Relaxed structures: F-43m InAs(110) on P4/nmm BaZrN2(001)

2 cells of InAs(110) on 3 of BaZrN2(001), with [1-10] along [100]; the film is strained by +2.6% and −3.3% in the plane and −0.2% along its normal. The learned potential PET-MAD placed the film on the substrate, for up to three pairs of terminations. DFT then relaxed up to 6 Å on each side of the interface, with the rest of the substrate held and the rest of the film rigid, and the same atoms of each slab alone.

The interface (22 As, 18 Ba, 22 In, 36 N and 18 Zr atoms), relaxed in r2SCAN+rVV10:
116
Lattice="4.1627 0 0 0 12.488 0 0 0 61.44" pbc="T T F"
Ba 0.007 2.078 6.762
Ba 0.007 6.241 6.762
Ba 0.007 10.404 6.762
N 2.077 4.157 7.111
N 2.077 8.32 7.111
N 2.077 12.483 7.111
Zr 2.082 4.161 9.086
Zr 2.082 8.323 9.086
Zr 2.082 12.486 9.086
N 2.081 2.079 9.823
N 0.002 4.159 9.82
N 2.081 6.242 9.823
N 0.002 8.322 9.82
N 2.081 10.404 9.823
N 0.002 12.485 9.82
Zr 0 2.081 10.544
Zr 0 6.244 10.544
Zr 0 10.406 10.544
N 0 2.081 12.533
N 0 6.244 12.533
N 0 10.407 12.533
Ba 2.081 0 12.716
Ba 2.081 4.163 12.716
Ba 2.081 8.325 12.716
Ba 0 2.081 15.261
Ba 0 6.244 15.261
Ba 0 10.407 15.261
N 2.081 0 15.444
N 2.081 4.163 15.444
N 2.081 8.325 15.444
Zr 2.081 0 17.435
Zr 2.081 4.163 17.435
Zr 2.081 8.325 17.435
N 0 0 18.169
N 2.081 2.081 18.169
N 0 4.163 18.169
N 2.081 6.244 18.169
N 0 8.325 18.169
N 2.081 10.407 18.169
Zr 0 2.081 18.903
Zr 0 6.244 18.903
Zr 0 10.407 18.903
N 0 2.081 20.895
N 0 6.244 20.895
N 0 10.407 20.895
Ba 2.081 0 21.078
Ba 2.081 4.163 21.078
Ba 2.081 8.325 21.078
Ba 0 2.081 23.622
Ba 0 6.244 23.622
Ba 0 10.407 23.622
N 2.081 0 23.805
N 2.081 4.163 23.805
N 2.081 8.325 23.805
Zr 2.082 0.038 25.816
Zr 2.082 4.111 25.808
Zr 2.082 8.291 25.769
N 2.082 10.416 26.443
N 0.001 4.081 26.512
N 2.082 6.191 26.46
N 0.001 8.285 26.458
N 0.001 0.053 26.61
N 2.082 2.07 26.704
Zr 0.001 6.189 27.201
Zr 0.001 10.361 27.158
Zr 0.001 2.123 27.451
N 0.001 6.189 29.15
N 0.001 10.295 29.107
Ba 2.082 12.194 29.317
N 0.002 2.182 29.515
Ba 2.083 8.316 29.464
Ba 2.082 4.484 29.832
In 0.003 1.758 31.652
As 2.085 0.352 32.322
As 2.088 6.798 32.365
In 0.006 8.134 33.071
As 0.008 3.561 34.113
In 2.09 5.127 34.474
In 2.088 11.686 34.619
As 0.007 10.088 34.709
In 0.008 2.298 36.495
As 2.09 6.756 36.597
As 2.09 0.71 36.726
In 0.008 8.354 36.72
As 0.008 3.718 38.782
In 2.09 5.311 38.782
As 0.008 9.962 38.782
In 2.09 11.555 38.782
As 2.089 0.596 40.93
In 0.009 2.189 40.93
As 2.089 6.84 40.93
In 0.009 8.433 40.93
As 0.008 3.718 43.078
In 2.09 5.311 43.078
As 0.008 9.962 43.078
In 2.09 11.555 43.078
As 2.089 0.596 45.225
In 0.009 2.189 45.226
As 2.089 6.84 45.225
In 0.009 8.433 45.226
As 0.008 3.718 47.373
In 2.09 5.311 47.374
As 0.008 9.962 47.373
In 2.09 11.555 47.374
As 2.093 0.565 49.543
In 0.012 2.168 49.483
As 2.093 6.809 49.543
In 0.012 8.412 49.483
As 0.012 3.726 51.628
As 0.012 9.97 51.628
In 2.095 5.321 51.755
In 2.095 11.565 51.755
In 0.01 1.744 53.302
In 0.01 7.988 53.302
As 2.091 0.405 54.057
As 2.091 6.649 54.057

The strained slab of F-43m InAs(110) alone (22 As and 22 In atoms), relaxed in r2SCAN+rVV10:
44
Lattice="4.1627 0 0 0 12.488 0 0 0 35.84" pbc="T T F"
As 2.1 0.246 6.941
As 2.1 6.49 6.941
In 0.018 1.586 7.696
In 0.018 7.83 7.696
In 2.103 5.162 9.242
In 2.103 11.406 9.242
As 0.021 3.567 9.37
As 0.021 9.812 9.37
As 2.102 0.406 11.455
In 0.02 2.009 11.514
As 2.102 6.65 11.455
In 0.02 8.253 11.514
As 0.017 3.559 13.624
In 2.099 5.152 13.625
As 0.017 9.803 13.624
In 2.099 11.396 13.625
As 2.098 0.437 15.772
In 0.017 2.03 15.772
As 2.098 6.681 15.772
In 0.017 8.274 15.772
As 0.017 3.559 17.92
In 2.099 5.152 17.92
As 0.017 9.803 17.92
In 2.099 11.396 17.92
As 2.098 0.437 20.068
In 0.017 2.03 20.068
As 2.098 6.681 20.068
In 0.017 8.274 20.068
As 0.017 3.559 22.216
In 2.099 5.152 22.216
As 0.017 9.803 22.216
In 2.099 11.396 22.216
In 0.021 2.009 24.325
In 0.021 8.253 24.325
As 2.102 0.406 24.386
As 2.102 6.65 24.386
As 0.021 3.567 26.47
As 0.021 9.811 26.47
In 2.103 5.162 26.598
In 2.103 11.406 26.598
In 0.018 1.585 28.144
In 0.018 7.829 28.144
As 2.1 0.246 28.899
As 2.1 6.49 28.899
